Relaxed crystal structures

Fe8Co16Sn7Si (Fm-3m), relaxed in r2SCAN:
{"group": "Fm-3m", "cell": {"a": 11.84}, "sites": [["Si", "4a", 0, 0, 0], ["Sn", "4b", 0.5, 0.5, 0.5], ["Sn", "24d", 0, 0.25, 0.25], ["Fe", "8c", 0.25, 0.25, 0.25], ["Fe", "24e", 0.2475, 0, 0], ["Co", "32f", 0.119, 0.119, 0.119], ["Co", "32f", 0.3745, 0.3745, 0.3745]]}

Fe8Co16Sn7B (Fm-3m), relaxed in r2SCAN:
{"group": "Fm-3m", "cell": {"a": 11.778}, "sites": [["B", "4a", 0, 0, 0], ["Sn", "4b", 0.5, 0.5, 0.5], ["Sn", "24d", 0, 0.25, 0.25], ["Fe", "8c", 0.25, 0.25, 0.25], ["Fe", "24e", 0.2465, 0, 0], ["Co", "32f", 0.1155, 0.1155, 0.1155], ["Co", "32f", 0.3743, 0.3743, 0.3743]]}

Fe8Co16Sn7B (Fm-3m), relaxed in PBEsol:
{"group": "Fm-3m", "cell": {"a": 11.653}, "sites": [["B", "4a", 0, 0, 0], ["Sn", "4b", 0.5, 0.5, 0.5], ["Sn", "24d", 0, 0.25, 0.25], ["Fe", "8c", 0.25, 0.25, 0.25], ["Fe", "24e", 0.2503, 0, 0], ["Co", "32f", 0.111, 0.111, 0.111], ["Co", "32f", 0.3742, 0.3742, 0.3742]]}

Fe8Co16BeSn7 (Fm-3m), relaxed in r2SCAN:
{"group": "Fm-3m", "cell": {"a": 11.794}, "sites": [["Be", "4a", 0, 0, 0], ["Sn", "4b", 0.5, 0.5, 0.5], ["Sn", "24d", 0, 0.25, 0.25], ["Fe", "8c", 0.25, 0.25, 0.25], ["Fe", "24e", 0.2447, 0, 0], ["Co", "32f", 0.1193, 0.1193, 0.1193], ["Co", "32f", 0.3746, 0.3746, 0.3746]]}

Fe8Co16Sn7P (Fm-3m), relaxed in r2SCAN:
{"group": "Fm-3m", "cell": {"a": 11.845}, "sites": [["P", "4a", 0, 0, 0], ["Sn", "4b", 0.5, 0.5, 0.5], ["Sn", "24d", 0, 0.25, 0.25], ["Fe", "8c", 0.25, 0.25, 0.25], ["Fe", "24e", 0.2497, 0, 0], ["Co", "32f", 0.1173, 0.1173, 0.1173], ["Co", "32f", 0.3744, 0.3744, 0.3744]]}

HfFe7Co16Sn7P (F-43m), relaxed in r2SCAN:
{"group": "F-43m", "cell": {"a": 11.917}, "sites": [["P", "4a", 0, 0, 0], ["Sn", "4b", 0.5, 0.5, 0.5], ["Sn", "24g", -0.0013, 0.25, 0.25], ["Hf", "4c", 0.25, 0.25, 0.25], ["Fe", "4d", 0.75, 0.75, 0.75], ["Fe", "24f", 0.2497, 0, 0], ["Co", "16e", 0.1145, 0.1145, 0.1145], ["Co", "16e", 0.8819, 0.8819, 0.8819], ["Co", "16e", 0.3776, 0.3776, 0.3776], ["Co", "16e", 0.6255, 0.6255, 0.6255]]}

Fe7Co16BeSn7P (I4mm), relaxed in r2SCAN:
{"group": "I4mm", "cell": {"a": 8.328, "c": 11.798}, "sites": [["P", "2a", 0, 0, 0.0045], ["Sn", "2a", 0, 0, 0.497], ["Sn", "4b", 0, 0.5, 0.0013], ["Sn", "8c", 0.2469, 0.2469, 0.2499], ["Be", "2a", 0, 0, 0.2485], ["Fe", "2a", 0, 0, 0.7505], ["Fe", "4b", 0, 0.5, 0.2501], ["Fe", "8c", 0.25, 0.25, -0.0003], ["Co", "8d", 0.2333, 0, 0.1163], ["Co", "8d", 0.2346, 0, 0.8822], ["Co", "8d", 0.2529, 0, 0.3754], ["Co", "8d", 0.25, 0, 0.6264]]}

LiFe7Co16Sn7P (F-43m), relaxed in r2SCAN:
{"group": "F-43m", "cell": {"a": 11.812}, "sites": [["P", "4a", 0, 0, 0], ["Sn", "4b", 0.5, 0.5, 0.5], ["Sn", "24g", 0.0054, 0.25, 0.25], ["Li", "4c", 0.25, 0.25, 0.25], ["Fe", "4d", 0.75, 0.75, 0.75], ["Fe", "24f", 0.25, 0, 0], ["Co", "16e", 0.1119, 0.1119, 0.1119], ["Co", "16e", 0.8804, 0.8804, 0.8804], ["Co", "16e", 0.3784, 0.3784, 0.3784], ["Co", "16e", 0.6267, 0.6267, 0.6267]]}

Li3Fe13Co32Sn14P2 (P-4m2), relaxed in r2SCAN:
{"group": "P-4m2", "cell": {"a": 8.344, "c": 11.8}, "sites": [["Li", "1a", 0, 0, 0], ["Li", "1b", 0.5, 0.5, 0], ["Li", "1d", 0, 0, 0.5], ["Fe", "1c", 0.5, 0.5, 0.5], ["P", "2g", 0, 0.5, 0.2507], ["Sn", "2g", 0, 0.5, 0.7466], ["Sn", "2e", 0, 0, 0.2495], ["Sn", "2f", 0.5, 0.5, 0.2442], ["Sn", "4h", 0.25, 0.25, 0], ["Sn", "4i", 0.2445, 0.2445, 0.5], ["Fe", "8l", 0.2503, 0.7498, 0.2494], ["Fe", "2g", 0, 0.5, -0.0005], ["Fe", "2g", 0, 0.5, 0.4995], ["Co", "4j", 0.2722, 0, 0.8637], ["Co", "4k", 0.239, 0.5, 0.3697], ["Co", "4j", 0.2752, 0, 0.6372], ["Co", "4k", 0.2266, 0.5, 0.1371], ["Co", "4j", 0.2562, 0, 0.1284], ["Co", "4k", 0.2544, 0.5, 0.6225], ["Co", "4j", 0.2544, 0, 0.3717], ["Co", "4k", 0.2427, 0.5, 0.8723]]}

NaFe7Co16Sn7P (F-43m), relaxed in r2SCAN:
{"group": "F-43m", "cell": {"a": 11.862}, "sites": [["P", "4a", 0, 0, 0], ["Sn", "4b", 0.5, 0.5, 0.5], ["Sn", "24g", 0.003, 0.25, 0.25], ["Na", "4c", 0.25, 0.25, 0.25], ["Fe", "4d", 0.75, 0.75, 0.75], ["Fe", "24f", 0.25, 0, 0], ["Co", "16e", 0.1106, 0.1106, 0.1106], ["Co", "16e", 0.8805, 0.8805, 0.8805], ["Co", "16e", 0.3799, 0.3799, 0.3799], ["Co", "16e", 0.6265, 0.6265, 0.6265]]}

LiFe7Co16Sn7P (I4mm), relaxed in r2SCAN:
{"group": "I4mm", "cell": {"a": 8.329, "c": 11.85}, "sites": [["P", "2a", 0, 0, 0.0074], ["Sn", "2a", 0, 0, 0.4951], ["Sn", "4b", 0, 0.5, 0.0028], ["Sn", "8c", 0.2448, 0.2448, 0.25], ["Li", "2a", 0, 0, 0.2509], ["Fe", "2a", 0, 0, 0.7502], ["Fe", "4b", 0, 0.5, 0.2504], ["Fe", "8c", 0.2502, 0.2502, -0.0007], ["Co", "8d", 0.2381, 0, 0.113], ["Co", "8d", 0.2343, 0, 0.8818], ["Co", "8d", 0.2593, 0, 0.3785], ["Co", "8d", 0.2491, 0, 0.6273]]}

LiFe7Co16Sn7P (R3m), relaxed in r2SCAN:
{"group": "R3m", "cell": {"a": 8.358, "c": 20.49}, "sites": [["P", "3a", 0, 0, -0.0054], ["Li", "3a", 0, 0, 0.1143], ["Co", "3a", 0, 0, 0.2487], ["Co", "3a", 0, 0, 0.3756], ["Sn", "3a", 0, 0, 0.5], ["Co", "3a", 0, 0, 0.6262], ["Fe", "3a", 0, 0, 0.75], ["Co", "3a", 0, 0, 0.8802], ["Co", "9b", 0.1541, -0.1541, -0.0388], ["Co", "9b", -0.1558, 0.1558, 0.0394], ["Co", "9b", 0.5018, -0.5018, -0.1248], ["Co", "9b", -0.4982, 0.4982, 0.1246], ["Fe", "9b", 0.1684, -0.1684, 0.0832], ["Fe", "9b", -0.1667, 0.1667, -0.0835], ["Sn", "9b", -0.1635, 0.1635, 0.1673], ["Sn", "9b", 0.165, -0.165, 0.3325]]}
